Relaxed point defects in GaAs (F-43m)

Each is one defect in a periodic cell, named by the atoms that it adds and removes. Nearby atoms may have rearranged, and its site needn't be the most stable one. Unless it was free, the lattice is the bulk crystal's, which may come from another functional.

Ge in place of one Ga atom (As27Ga26Ge, charge -2, atomic moments summing to 0.5 μB), relaxed in HSE06:
54
Lattice="-8.4997 0 8.4997 0 8.4997 8.4997 -8.4997 8.4997 0" pbc="T T T"
Ga -0.028 2.83 2.847
Ga -2.855 5.645 2.838
Ga -5.668 8.47 2.853
As -7.111 7.05 4.233
As -9.949 9.895 4.231
As -4.269 4.231 4.259
Ga -8.509 8.495 5.642
Ga -5.708 5.649 5.681
Ga -2.894 8.457 5.697
Ga -11.338 11.3 5.682
Ga -5.675 11.329 5.664
Ga -8.546 14.123 5.693
As -7.095 4.217 7.1
As -4.286 7.034 7.096
As -9.926 7.077 7.079
As -12.78 9.918 7.094
As -7.098 9.909 7.084
As -9.961 12.729 7.095
Ge -7.528 0.956 7.698
Ga -8.502 5.654 8.495
Ga -11.347 8.507 8.491
Ga -5.669 8.494 8.502
Ga -8.507 11.342 8.503
Ga -2.832 11.286 8.488
Ga -5.701 14.167 8.493
Ga -14.093 11.408 8.574
Ga -11.254 14.253 8.576
As -9.755 15.753 9.73
As -9.935 4.238 9.904
As -12.757 7.07 9.906
As -7.1 7.079 9.928
As -9.924 9.909 9.925
As -4.253 9.895 9.939
As -7.106 12.757 9.942
As -15.506 9.986 10.003
As -12.68 12.821 9.958
Ga -5.693 11.31 11.34
Ga -8.618 14.236 11.254
Ga -11.267 16.889 11.251
Ga -8.522 8.487 11.357
Ga -11.333 11.33 11.364
Ga -14.172 14.172 11.36
As -9.902 12.751 12.748
As -12.742 15.598 12.743
As -9.95 7.059 12.76
As -12.76 9.89 12.76
As -7.106 9.897 12.766
As -15.61 12.746 12.756
Ga -8.57 11.287 14.214
Ga -11.347 14.151 14.153
Ga -14.2 16.938 14.204
As -9.946 9.802 15.625
As -12.755 12.741 15.596
As -15.668 15.55 15.613

Mn in place of one Ga atom (As27Ga26Mn, charge +2, atomic moments summing to 3.8 μB), relaxed in r2SCAN:
54
Lattice="-8.4997 0 8.4997 0 8.4997 8.4997 -8.4997 8.4997 0" pbc="T T T"
Mn -8.498 8.502 0.032
As -7.09 7.087 4.235
As -9.909 9.915 4.235
As -4.249 4.251 4.254
Ga -2.826 2.829 5.633
Ga -5.673 5.673 5.633
Ga -8.499 8.501 5.641
Ga -5.666 0.012 5.678
Ga -8.5 2.836 5.678
Ga -11.324 5.676 5.656
Ga -2.832 8.49 5.678
Ga -5.674 11.325 5.656
Ga -8.499 14.165 5.678
As -7.081 4.27 7.086
As -9.909 7.092 7.087
As -4.269 7.08 7.088
As -12.729 9.921 7.088
As -7.089 9.91 7.088
As -9.917 12.732 7.086
Ga -5.638 2.865 8.456
Ga -2.861 5.637 8.456
Ga -8.497 5.679 8.49
Ga -11.322 8.502 8.49
Ga -5.676 8.499 8.49
Ga -8.501 11.323 8.49
As -9.923 4.268 9.919
As -12.73 7.075 9.919
As -7.086 7.089 9.935
As -15.551 9.948 9.909
As -9.912 9.912 9.935
As -4.268 9.927 9.919
As -7.076 12.734 9.919
As -12.749 12.751 9.947
As -9.946 15.554 9.908
Ga -8.506 2.856 11.309
Ga -11.326 5.672 11.336
Ga -5.672 5.676 11.331
Ga -14.15 8.483 11.308
Ga -8.499 8.501 11.338
Ga -2.848 8.519 11.307
Ga -11.326 11.325 11.33
Ga -5.673 11.329 11.336
Ga -8.492 14.145 11.309
As -9.909 7.087 12.779
As -12.747 9.92 12.767
As -7.089 9.915 12.779
As -9.922 12.749 12.766
As -15.576 12.752 12.766
As -12.751 15.582 12.767
As -9.93 9.932 15.648
As -12.749 12.751 15.57
As -15.568 15.569 15.648
Ga -11.359 11.361 16.985
Ga -14.139 14.14 16.986

Mn in place of one Ga atom (As27Ga26Mn, atomic moments summing to 3.7 μB), relaxed in r2SCAN:
54
Lattice="-8.4997 0 8.4997 0 8.4997 8.4997 -8.4997 8.4997 0" pbc="T T T"
Mn -8.498 8.501 0.055
Ga -2.843 0.004 2.842
Ga -5.655 8.498 2.842
As -4.249 4.251 4.252
As -7.08 7.081 4.259
As -9.918 9.921 4.259
Ga -2.835 2.837 5.666
Ga -5.663 5.665 5.666
Ga -8.499 8.501 5.667
As -7.094 4.249 7.079
As -9.919 7.083 7.082
As -4.244 7.094 7.081
As -12.754 9.908 7.08
As -7.079 9.919 7.082
As -9.904 12.753 7.079
Ga -5.678 2.826 8.475
Ga -8.504 5.667 8.5
Ga -2.821 5.676 8.475
Ga -11.336 8.496 8.5
Ga -5.662 8.505 8.501
Ga -8.495 11.335 8.501
As -9.918 4.247 9.915
As -12.754 7.08 9.914
As -7.086 7.089 9.912
As -9.913 9.913 9.912
As -4.244 9.922 9.914
As -12.749 12.751 9.916
As -7.08 12.754 9.915
As -15.572 9.932 9.97
As -9.926 15.569 9.97
Ga -8.497 2.852 11.346
Ga -11.335 5.666 11.323
Ga -5.667 5.673 11.323
Ga -8.499 8.501 11.335
Ga -11.331 11.329 11.323
Ga -5.664 11.336 11.323
Ga -8.501 14.15 11.345
As -9.918 7.082 12.749
As -7.081 9.92 12.749
As -12.74 9.922 12.753
As -9.926 12.743 12.753
As -15.572 12.759 12.753
As -12.758 15.579 12.753
Ga -8.479 5.676 14.154
Ga -11.32 8.518 14.159
Ga -5.678 8.484 14.159
Ga -14.16 11.337 14.161
Ga -8.52 11.326 14.154
Ga -11.338 14.164 14.162
As -9.899 9.907 15.593
As -12.749 12.75 15.581
As -15.598 15.594 15.593
Ga -11.324 11.329 16.965
Ga -14.173 14.171 16.965

Mn in place of one Ga atom (As27Ga26Mn, charge -2, atomic moments summing to 3.8 μB), relaxed in r2SCAN:
54
Lattice="-8.4997 0 8.4997 0 8.4997 8.4997 -8.4997 8.4997 0" pbc="T T T"
Ga -8.533 5.702 2.835
Ga -8.465 11.299 2.835
As -4.249 4.251 4.249
As -7.075 7.08 4.259
As -9.923 9.921 4.258
Ga -5.66 5.667 5.684
Ga -8.499 8.501 5.665
Ga -11.337 11.335 5.684
As -7.072 4.232 7.089
As -9.92 7.082 7.088
As -4.225 7.074 7.09
As -12.773 9.928 7.09
As -7.077 9.92 7.088
As -9.926 12.77 7.089
Ga -8.496 5.65 8.498
Ga -11.349 8.508 8.498
Ga -5.649 8.494 8.498
Ga -8.502 11.351 8.498
Ga -14.207 11.297 8.584
Ga -11.292 14.204 8.584
As -9.908 4.231 9.921
As -12.77 7.097 9.92
As -7.08 7.078 9.917
As -15.645 9.856 9.913
As -9.919 9.924 9.917
As -4.228 9.904 9.92
As -12.749 12.75 9.894
As -7.09 12.77 9.921
As -9.853 15.645 9.913
Ga -11.334 5.67 11.313
Ga -14.196 8.545 11.338
Ga -8.499 8.501 11.336
Ga -5.663 11.332 11.313
Ga -11.344 11.351 11.336
Ga -14.154 14.15 11.336
Ga -11.301 16.956 11.338
As -9.921 7.078 12.749
As -12.741 9.921 12.743
As -7.078 9.924 12.749
As -15.584 12.749 12.739
As -9.915 12.752 12.739
As -12.757 15.58 12.743
Ga -11.33 8.527 14.17
Ga -14.157 11.342 14.159
Ga -8.523 11.34 14.166
Ga -16.975 14.162 14.166
Ga -11.34 14.159 14.159
Ga -14.168 16.974 14.169
As -9.91 9.92 15.555
As -12.749 12.751 15.592
As -15.587 15.581 15.556
Mn -8.499 8.501 16.964
Ga -11.315 11.315 16.963
Ga -14.182 14.186 16.963

Mn in place of one Ga atom (As27Ga26Mn, charge -4, atomic moments summing to 2.6 μB), loosely relaxed in r2SCAN:
54
Lattice="-8.4997 0 8.4997 0 8.4997 8.4997 -8.4997 8.4997 0" pbc="T T T"
Ga -8.546 5.707 2.839
As -4.249 4.251 4.245
As -7.087 7.094 4.245
As -9.91 9.908 4.245
Ga -5.665 5.679 5.678
Ga -8.499 8.5 5.684
Ga -11.332 11.324 5.678
As -7.074 4.244 7.082
As -9.926 7.073 7.088
As -4.231 7.08 7.089
As -12.767 9.922 7.089
As -7.072 9.929 7.087
As -9.924 12.758 7.082
Ga -8.507 5.644 8.517
Ga -11.352 8.494 8.514
Ga -5.646 8.508 8.514
Ga -8.491 11.357 8.517
Ga -14.204 11.305 8.559
Ga -11.294 14.196 8.559
As -9.919 4.225 9.927
As -12.781 7.091 9.924
As -7.076 7.079 9.903
As -15.657 9.873 9.86
As -9.923 9.923 9.903
As -4.217 9.91 9.924
As -12.749 12.751 9.889
As -7.08 12.776 9.929
As -9.841 15.627 9.861
Ga -11.326 5.679 11.339
Ga -8.499 8.501 11.337
Ga -14.225 8.562 11.322
Ga -16.952 11.294 11.338
Ga -11.343 11.339 11.346
Ga -5.672 11.322 11.339
Ga -14.156 14.163 11.346
Ga -11.272 16.939 11.322
As -12.759 9.911 12.733
As -9.913 12.741 12.738
As -15.584 12.759 12.737
As -12.739 15.59 12.734
As -9.92 7.097 12.757
As -7.078 9.905 12.757
Ga -11.331 8.557 14.188
Ga -8.527 11.326 14.18
Ga -14.154 11.351 14.166
Ga -11.343 14.15 14.166
Ga -16.971 14.175 14.18
Ga -14.167 16.944 14.188
As -9.911 9.936 15.577
As -12.749 12.751 15.598
As -15.587 15.566 15.577
Mn -8.5 8.501 16.913
Ga -11.314 11.32 16.975
Ga -14.185 14.181 16.975

Mn in place of one Ga atom (As27Ga26Mn, charge -3, atomic moments summing to 3.1 μB), loosely relaxed in r2SCAN:
54
Lattice="-8.4997 0 8.4997 0 8.4997 8.4997 -8.4997 8.4997 0" pbc="T T T"
As -7.077 7.077 4.247
As -9.921 9.925 4.246
As -4.25 4.251 4.252
Ga -5.665 5.673 5.686
Ga -8.499 8.501 5.654
Ga -11.333 11.328 5.685
As -7.071 4.234 7.091
As -9.923 7.085 7.088
As -4.219 7.07 7.091
As -12.779 9.932 7.091
As -7.075 9.917 7.088
As -9.927 12.768 7.091
Ga -8.5 5.652 8.498
Ga -11.354 8.509 8.499
Ga -5.644 8.492 8.499
Ga -8.498 11.35 8.499
Ga -14.228 11.282 8.604
Ga -11.27 14.219 8.604
As -9.908 4.236 9.929
As -12.778 7.103 9.922
As -7.079 7.078 9.924
As -15.71 9.809 9.859
As -9.92 9.924 9.924
As -4.22 9.899 9.922
As -12.749 12.75 9.894
As -7.09 12.766 9.929
As -9.787 15.692 9.859
Ga -11.337 5.679 11.319
Ga -14.225 8.567 11.32
Ga -16.949 11.29 11.322
Ga -5.661 11.322 11.319
Ga -11.35 11.354 11.349
Ga -14.147 14.147 11.349
Ga -8.549 14.211 11.322
Ga -11.273 16.934 11.32
Ga -8.499 8.501 11.351
As -12.748 9.924 12.743
As -15.57 12.743 12.74
As -9.927 12.759 12.741
As -12.75 15.577 12.742
As -9.92 7.078 12.767
As -7.078 9.924 12.767
Ga -11.335 8.545 14.182
Ga -14.146 11.35 14.169
Ga -8.535 11.352 14.175
Ga -16.963 14.149 14.175
Ga -11.351 14.151 14.169
Ga -14.163 16.956 14.181
As -9.912 9.934 15.572
As -12.749 12.751 15.606
As -15.586 15.568 15.572
Mn -8.499 8.501 16.861
Ga -11.311 11.32 16.972
Ga -14.187 14.182 16.972

Mn in place of one Ga atom (As27Ga26Mn, charge -1, atomic moments summing to 4.4 μB), relaxed in r2SCAN:
54
Lattice="-8.4997 0 8.4997 0 8.4997 8.4997 -8.4997 8.4997 0" pbc="T T T"
Mn -8.499 8.501 0.059
As -4.249 4.251 4.24
As -7.084 7.085 4.239
As -9.914 9.917 4.239
Ga -2.83 2.833 5.659
Ga -5.669 5.669 5.659
Ga -8.499 8.501 5.659
As -7.078 4.245 7.079
As -9.916 7.084 7.083
As -4.245 7.078 7.079
As -12.754 9.923 7.079
As -7.082 9.918 7.083
As -9.92 12.757 7.079
Ga -8.497 5.659 8.497
Ga -11.34 8.503 8.497
Ga -5.658 8.498 8.497
Ga -14.161 11.339 8.517
Ga -8.501 11.342 8.497
Ga -11.337 14.162 8.517
As -9.913 4.241 9.912
As -12.758 7.087 9.912
As -7.082 7.083 9.915
As -15.547 9.949 9.94
As -9.916 9.918 9.915
As -4.241 9.915 9.913
As -12.749 12.75 9.924
As -7.085 12.761 9.913
As -9.95 15.552 9.94
Ga -11.329 5.67 11.319
Ga -14.161 8.526 11.335
Ga -8.499 8.501 11.337
Ga -16.971 11.338 11.334
Ga -11.332 11.335 11.339
Ga -5.669 11.332 11.319
Ga -14.165 14.167 11.339
Ga -8.526 14.164 11.334
Ga -11.336 16.975 11.335
As -9.917 7.082 12.751
As -12.74 9.917 12.759
As -7.081 9.92 12.751
As -9.915 12.743 12.759
As -15.583 12.759 12.758
As -12.758 15.585 12.759
Ga -11.323 8.52 14.173
Ga -14.16 11.34 14.164
Ga -8.522 11.324 14.173
Ga -16.976 14.178 14.173
Ga -11.338 14.162 14.164
Ga -14.175 16.981 14.173
As -9.909 9.908 15.576
As -12.749 12.75 15.586
As -15.588 15.593 15.576
Ga -11.321 11.321 16.963
Ga -14.176 14.179 16.963

Mn in place of one Ga atom (As27Ga26Mn, charge +1, atomic moments summing to 3.1 μB), loosely relaxed in r2SCAN:
54
Lattice="-8.4997 0 8.4997 0 8.4997 8.4997 -8.4997 8.4997 0" pbc="T T T"
Mn -8.499 8.502 0.026
Ga -5.673 2.832 2.848
Ga -2.826 5.67 2.848
As -7.09 7.089 4.23
As -9.909 9.912 4.23
As -4.249 4.251 4.253
Ga -2.823 2.829 5.64
Ga -5.675 5.672 5.639
Ga -8.5 2.839 5.681
Ga -11.326 5.676 5.663
Ga -14.163 8.515 5.682
Ga -8.499 8.501 5.652
Ga -2.836 8.487 5.682
Ga -5.672 11.326 5.663
Ga -8.498 14.163 5.681
As -7.086 4.272 7.083
As -9.911 7.089 7.078
As -4.274 7.085 7.085
As -12.724 9.917 7.085
As -7.088 9.912 7.078
As -9.912 12.73 7.084
Ga -5.64 2.861 8.449
Ga -2.859 5.641 8.45
Ga -8.502 5.682 8.503
Ga -11.317 8.498 8.503
Ga -5.681 8.504 8.503
Ga -8.496 11.32 8.502
As -9.925 4.268 9.913
As -12.726 7.071 9.914
As -7.089 7.09 9.927
As -15.556 9.94 9.903
As -9.909 9.911 9.926
As -4.272 9.93 9.914
As -7.073 12.734 9.913
As -12.749 12.75 9.938
As -9.941 15.561 9.902
Ga -8.509 2.855 11.313
Ga -5.672 5.678 11.332
Ga -14.148 8.478 11.311
Ga -8.499 8.501 11.346
Ga -2.85 8.523 11.311
Ga -11.326 11.324 11.332
Ga -8.489 14.146 11.313
As -9.907 7.088 12.775
As -12.745 9.922 12.758
As -7.091 9.914 12.776
As -9.924 12.75 12.756
As -15.574 12.751 12.756
As -12.753 15.58 12.759
As -9.927 9.929 15.649
As -12.749 12.751 15.562
As -15.571 15.572 15.649
Ga -11.362 11.363 16.995
Ga -14.136 14.138 16.995

Mn in place of one Ga atom (As27Ga26Mn, charge +1, atomic moments summing to 3.2 μB), relaxed in HSE06:
54
Lattice="-8.4997 0 8.4997 0 8.4997 8.4997 -8.4997 8.4997 0" pbc="T T T"
Mn -8.499 8.501 0.032
Ga -5.672 2.833 2.845
Ga -2.827 5.669 2.845
As -7.087 7.085 4.234
As -9.91 9.916 4.235
As -4.249 4.251 4.252
Ga -2.826 2.831 5.645
Ga -5.673 5.671 5.646
Ga -5.666 0.013 5.677
Ga -8.504 2.835 5.676
Ga -11.323 5.676 5.665
Ga -8.499 8.501 5.652
Ga -2.832 8.49 5.677
Ga -5.675 11.325 5.665
Ga -8.495 14.167 5.677
As -7.091 4.269 7.078
As -9.909 7.09 7.078
As -4.27 7.09 7.081
As -12.729 9.912 7.082
As -7.089 9.911 7.079
As -9.908 12.733 7.078
Ga -5.638 2.864 8.445
Ga -2.861 5.638 8.445
Ga -8.502 5.679 8.503
Ga -11.319 8.497 8.503
Ga -5.679 8.504 8.503
Ga -8.496 11.322 8.503
As -9.924 4.265 9.913
As -12.73 7.072 9.913
As -7.091 7.092 9.924
As -9.907 9.91 9.924
As -4.268 9.929 9.913
As -15.527 9.97 9.932
As -7.073 12.737 9.913
As -12.748 12.751 9.939
As -9.971 15.531 9.933
Ga -8.511 2.856 11.319
Ga -5.676 5.679 11.332
Ga -14.148 8.475 11.317
Ga -8.499 8.501 11.349
Ga -2.851 8.527 11.318
Ga -11.323 11.322 11.332
Ga -8.487 14.145 11.319
As -9.91 7.085 12.771
As -12.746 9.921 12.758
As -7.089 9.917 12.771
As -15.577 12.751 12.756
As -9.921 12.751 12.755
As -12.752 15.58 12.758
As -9.947 9.95 15.624
As -12.749 12.75 15.563
As -15.551 15.552 15.624
Ga -11.359 11.361 16.995
Ga -14.138 14.14 16.995

Mn in place of one Ga atom (As27Ga26Mn, atomic moments summing to 3.8 μB), relaxed in HSE06:
54
Lattice="-8.4997 0 8.4997 0 8.4997 8.4997 -8.4997 8.4997 0" pbc="T T T"
Mn -8.499 8.501 0.048
Ga -2.846 0.005 2.843
Ga -5.652 8.497 2.843
As -4.249 4.251 4.246
As -7.081 7.081 4.257
As -9.917 9.921 4.256
Ga -2.836 2.837 5.666
Ga -5.662 5.665 5.666
Ga -8.499 8.501 5.668
As -7.095 4.25 7.077
As -9.92 7.081 7.082
As -4.245 7.096 7.079
As -12.753 9.905 7.079
As -7.078 9.92 7.082
As -9.903 12.752 7.077
Ga -5.678 2.826 8.47
Ga -8.505 5.664 8.502
Ga -2.821 5.676 8.471
Ga -11.338 8.494 8.503
Ga -5.66 8.507 8.502
Ga -8.493 11.338 8.502
As -9.924 4.244 9.913
As -12.759 7.075 9.911
As -7.084 7.087 9.912
As -9.914 9.915 9.912
As -4.239 9.927 9.911
As -12.749 12.75 9.912
As -7.074 12.758 9.913
As -15.554 9.949 9.987
As -9.944 15.553 9.986
Ga -8.498 2.855 11.345
Ga -11.33 5.671 11.323
Ga -5.668 5.672 11.326
Ga -8.499 8.501 11.335
Ga -11.331 11.33 11.326
Ga -5.668 11.331 11.323
Ga -8.5 14.147 11.345
As -9.915 7.083 12.753
As -12.742 9.919 12.755
As -7.083 9.919 12.753
As -9.92 12.743 12.755
As -15.577 12.758 12.755
As -12.756 15.582 12.755
Ga -11.318 8.521 14.161
Ga -5.68 8.481 14.16
Ga -14.158 11.34 14.164
Ga -8.523 11.323 14.158
Ga -16.975 14.178 14.158
Ga -11.34 14.161 14.164
As -9.911 9.918 15.579
As -12.749 12.751 15.589
As -15.586 15.584 15.579
Ga -11.322 11.327 16.958
Ga -14.176 14.174 16.958

Mn in place of one Ga atom (As27Ga26Mn, charge -1, atomic moments summing to 4.5 μB), relaxed in HSE06:
54
Lattice="-8.4997 0 8.4997 0 8.4997 8.4997 -8.4997 8.4997 0" pbc="T T T"
Mn -8.499 8.501 0.051
As -4.249 4.251 4.242
As -7.083 7.085 4.234
As -9.915 9.916 4.234
Ga -5.672 5.671 5.662
Ga -8.499 8.5 5.657
Ga -11.326 11.331 5.662
As -7.081 4.24 7.078
As -9.917 7.082 7.081
As -4.241 7.081 7.077
As -12.757 9.921 7.077
As -7.082 9.918 7.081
As -9.917 12.761 7.078
Ga -8.498 5.658 8.498
Ga -11.341 8.502 8.498
Ga -5.657 8.499 8.498
Ga -14.163 11.335 8.521
Ga -8.5 11.344 8.498
Ga -11.334 14.166 8.521
As -9.914 4.237 9.912
As -12.761 7.084 9.913
As -7.082 7.083 9.917
As -9.916 9.918 9.917
As -4.237 9.917 9.913
As -15.545 9.953 9.946
As -12.749 12.751 9.917
As -7.084 12.765 9.912
As -9.953 15.549 9.946
Ga -11.328 5.67 11.318
Ga -14.162 8.53 11.332
Ga -8.499 8.501 11.343
Ga -16.969 11.336 11.331
Ga -11.334 11.336 11.344
Ga -5.67 11.332 11.318
Ga -14.164 14.165 11.344
Ga -8.529 14.165 11.331
Ga -11.336 16.972 11.332
As -9.919 7.08 12.754
As -12.742 9.91 12.76
As -7.078 9.922 12.754
As -9.908 12.744 12.758
As -15.59 12.757 12.759
As -12.756 15.591 12.759
Ga -11.32 8.525 14.174
Ga -14.159 11.342 14.164
Ga -8.526 11.32 14.174
Ga -16.972 14.181 14.175
Ga -11.34 14.159 14.163
Ga -14.178 16.976 14.174
As -9.919 9.919 15.569
As -12.749 12.751 15.593
As -15.578 15.582 15.569
Ga -11.321 11.321 16.961
Ga -14.177 14.18 16.961

Mn in place of one Ga atom (As27Ga26Mn, charge +2, atomic moments summing to 3.9 μB), relaxed in HSE06:
54
Lattice="-8.4997 0 8.4997 0 8.4997 8.4997 -8.4997 8.4997 0" pbc="T T T"
Mn -8.499 8.501 0.039
As -7.088 7.087 4.234
As -9.91 9.914 4.234
As -4.249 4.251 4.253
Ga -2.825 2.829 5.637
Ga -5.674 5.673 5.637
Ga -8.499 8.501 5.641
Ga -5.673 0.01 5.677
Ga -8.504 2.831 5.676
Ga -11.325 5.674 5.655
Ga -2.826 8.492 5.677
Ga -5.673 11.328 5.655
Ga -8.494 14.171 5.676
As -7.086 4.267 7.083
As -9.91 7.09 7.084
As -4.267 7.086 7.084
As -12.731 9.916 7.084
As -7.088 9.912 7.084
As -9.913 12.735 7.083
Ga -5.642 2.86 8.448
Ga -2.857 5.642 8.448
Ga -8.498 5.677 8.491
Ga -11.323 8.501 8.492
Ga -5.675 8.501 8.492
Ga -8.5 11.325 8.492
As -9.922 4.263 9.918
As -12.734 7.074 9.919
As -7.086 7.089 9.933
As -9.912 9.913 9.933
As -4.264 9.927 9.919
As -15.521 9.979 9.949
As -7.076 12.738 9.918
As -12.749 12.751 9.936
As -9.977 15.522 9.949
Ga -8.508 2.857 11.315
Ga -11.324 5.673 11.334
Ga -5.672 5.676 11.33
Ga -14.148 8.481 11.312
Ga -8.499 8.501 11.339
Ga -2.85 8.521 11.312
Ga -11.326 11.326 11.33
Ga -5.674 11.328 11.334
Ga -8.49 14.145 11.316
As -9.908 7.086 12.777
As -12.743 9.915 12.769
As -7.09 9.916 12.777
As -9.915 12.747 12.766
As -15.582 12.755 12.766
As -12.755 15.586 12.769
As -9.947 9.952 15.619
As -12.749 12.75 15.577
As -15.551 15.549 15.619
Ga -11.351 11.354 16.983
Ga -14.146 14.147 16.983

Mn in place of one Ga atom (As27Ga26Mn, charge -2, atomic moments summing to 4 μB), loosely relaxed in HSE06:
54
Lattice="-8.4997 0 8.4997 0 8.4997 8.4997 -8.4997 8.4997 0" pbc="T T T"
Ga -8.531 5.701 2.843
Ga -11.303 8.461 2.845
Ga -5.695 8.541 2.845
Ga -8.467 11.301 2.844
As -4.249 4.251 4.244
As -7.073 7.079 4.26
As -9.925 9.922 4.26
Ga -5.66 5.663 5.687
Ga -8.499 8.501 5.669
Ga -11.338 11.338 5.687
As -7.077 4.231 7.087
As -9.921 7.08 7.087
As -4.227 7.078 7.087
As -12.771 9.923 7.087
As -7.077 9.922 7.087
As -9.921 12.77 7.087
Ga -8.5 5.65 8.502
Ga -11.351 8.503 8.501
Ga -5.647 8.498 8.501
Ga -8.499 11.352 8.502
Ga -14.198 11.304 8.573
Ga -11.3 14.196 8.573
As -9.91 4.225 9.921
As -12.774 7.093 9.922
As -7.079 7.079 9.914
As -15.618 9.882 9.927
As -9.92 9.922 9.914
As -4.224 9.909 9.922
As -12.749 12.751 9.893
As -7.088 12.777 9.921
As -9.879 15.619 9.927
Ga -11.329 5.671 11.313
Ga -8.499 8.501 11.336
Ga -11.342 11.349 11.34
Ga -5.669 11.33 11.313
Ga -14.157 14.152 11.34
As -12.744 9.92 12.739
As -15.585 12.748 12.737
As -9.913 12.753 12.737
As -12.754 15.582 12.739
As -9.92 7.081 12.752
As -7.078 9.921 12.751
Ga -11.333 8.53 14.165
Ga -14.157 11.343 14.161
Ga -8.524 11.34 14.162
Ga -16.973 14.162 14.162
Ga -11.341 14.158 14.161
Ga -14.164 16.972 14.165
As -9.929 9.938 15.538
As -15.569 15.564 15.538
As -12.749 12.751 15.596
Mn -8.499 8.501 16.966
Ga -11.317 11.317 16.964
Ga -14.18 14.185 16.964

Mn in place of one Ga atom (As27Ga26Mn, charge -3, atomic moments summing to 3.5 μB), loosely relaxed in HSE06:
54
Lattice="-8.4997 0 8.4997 0 8.4997 8.4997 -8.4997 8.4997 0" pbc="T T T"
Ga -5.661 2.829 2.831
Ga -8.527 5.692 2.844
Ga -11.302 8.472 2.848
Ga -5.696 8.53 2.847
Ga -8.472 11.31 2.844
As -4.25 4.251 4.251
As -7.081 7.078 4.255
As -9.917 9.923 4.256
Ga -5.661 5.668 5.693
Ga -8.499 8.5 5.671
Ga -11.337 11.334 5.693
As -7.081 4.237 7.08
As -9.924 7.081 7.087
As -4.227 7.083 7.086
As -12.771 9.92 7.086
As -7.075 9.92 7.086
As -9.917 12.764 7.081
Ga -8.497 5.657 8.505
Ga -11.346 8.508 8.509
Ga -5.653 8.494 8.509
Ga -8.5 11.344 8.505
Ga -14.184 11.323 8.551
Ga -11.313 14.179 8.551
As -9.91 4.239 9.914
As -12.773 7.092 9.907
As -7.084 7.08 9.913
As -15.589 9.91 9.919
As -9.914 9.921 9.913
As -4.225 9.909 9.907
As -12.749 12.75 9.906
As -7.088 12.763 9.914
As -9.909 15.592 9.92
Ga -11.338 5.673 11.332
Ga -8.498 8.502 11.354
Ga -11.337 11.337 11.352
Ga -14.161 14.163 11.351
As -9.919 7.077 12.746
As -12.754 9.911 12.736
As -7.078 9.926 12.748
As -9.906 12.749 12.734
As -15.593 12.753 12.734
As -12.744 15.59 12.736
Ga -11.335 8.525 14.165
Ga -14.163 11.343 14.158
Ga -8.526 11.333 14.173
Ga -16.972 14.168 14.173
Ga -11.335 14.159 14.158
Ga -14.162 16.976 14.166
As -9.953 9.948 15.535
As -15.546 15.553 15.535
As -12.749 12.751 15.584
Mn -8.499 8.501 16.947
Ga -11.32 11.328 16.976
Ga -14.177 14.173 16.976

I in place of one As atom (As26Ga27I), loosely relaxed in r2SCAN:
54
Lattice="-8.4997 0 8.4997 0 8.4997 8.4997 -8.4997 8.4997 0" pbc="T T T"
Ga -2.902 5.735 2.838
Ga -0.152 2.991 2.955
Ga -4.796 7.64 3.764
As -4.296 4.253 4.231
As -7.168 7.042 4.244
As -9.937 9.901 4.257
Ga -2.857 2.866 5.623
Ga -5.727 5.662 5.665
Ga -8.493 8.474 5.662
As -4.276 7.116 7.042
As -12.725 9.897 7.039
As -9.932 12.77 7.045
As -7.145 4.249 7.098
As -9.933 7.098 7.074
As -7.089 9.925 7.054
Ga -5.519 2.981 8.326
Ga -0.138 8.344 8.33
Ga -2.865 5.7 8.438
Ga -11.349 2.863 8.508
Ga -14.152 5.661 8.498
Ga -8.528 5.692 8.506
Ga -11.326 8.494 8.497
Ga -5.672 8.512 8.478
Ga -8.51 11.348 8.456
As -12.787 7.128 9.847
As -9.962 4.303 9.913
As -7.102 7.111 9.894
As -9.922 9.946 9.888
As -4.27 9.939 9.896
As -12.735 12.79 9.901
As -7.107 12.759 9.888
As -9.951 15.564 9.903
I -15.467 9.793 10.035
Ga -5.689 5.696 11.298
Ga -8.512 8.527 11.313
Ga -2.855 8.523 11.297
Ga -5.693 11.345 11.312
Ga -11.314 11.37 11.321
Ga -8.528 14.152 11.324
As -9.921 7.133 12.733
As -7.103 9.936 12.73
As -12.695 10.009 12.745
As -9.936 12.775 12.734
As -12.755 15.592 12.723
As -15.561 12.772 12.758
Ga -8.529 5.694 14.122
Ga -5.682 8.518 14.123
Ga -8.513 11.352 14.145
Ga -11.319 8.573 14.173
Ga -14.135 11.325 14.162
Ga -11.346 14.182 14.159
As -15.555 15.553 15.538
As -9.898 9.979 15.605
As -12.755 12.763 15.577

I in place of one As atom (As26Ga27I, charge -2), relaxed in r2SCAN:
54
Lattice="-8.4997 0 8.4997 0 8.4997 8.4997 -8.4997 8.4997 0" pbc="T T T"
Ga -8.478 8.515 0.462
Ga -0.5 1.969 2.016
Ga -6.513 8.033 2.034
Ga -5.646 2.85 2.805
As -4.226 4.274 4.236
As -7.148 7.084 4.234
As -9.913 9.853 4.233
Ga -2.733 2.879 5.604
Ga -5.625 5.764 5.607
Ga -8.474 2.791 5.731
Ga -11.329 5.661 5.734
Ga -14.197 8.524 5.733
Ga -8.503 8.493 5.7
As -7.051 4.336 7.036
As -12.649 9.943 7.037
As -9.902 7.088 7.142
As -4.206 7.149 7.059
As -7.055 9.947 7.056
As -9.854 12.799 7.065
Ga -5.306 3.184 8.245
Ga -11.311 2.872 8.451
Ga -14.121 5.697 8.46
Ga -2.791 5.717 8.451
Ga -5.673 8.507 8.494
Ga -8.488 11.333 8.496
Ga -8.477 5.658 8.561
Ga -11.327 8.516 8.563
As -9.912 4.229 9.94
As -4.221 9.908 9.911
As -7.084 12.78 9.914
As -12.765 7.102 9.952
As -7.045 7.078 9.965
As -9.91 9.951 9.963
As -12.599 12.902 9.981
As -10.011 15.484 9.994
I -14.825 10.732 10.487
Ga -11.282 5.712 11.356
Ga -8.498 8.492 11.359
Ga -8.57 14.086 11.411
Ga -11.409 16.927 11.412
Ga -11.37 11.275 11.461
Ga -14.222 14.123 11.472
As -9.884 7.107 12.822
As -12.767 9.798 12.775
As -7.055 9.938 12.755
As -15.706 12.739 12.793
As -9.928 12.695 12.846
As -12.794 15.566 12.848
Ga -14.124 11.378 14.072
Ga -11.255 8.645 14.197
Ga -16.857 14.249 14.217
As -12.768 12.733 15.584
As -9.785 9.861 15.709
As -15.63 15.725 15.718
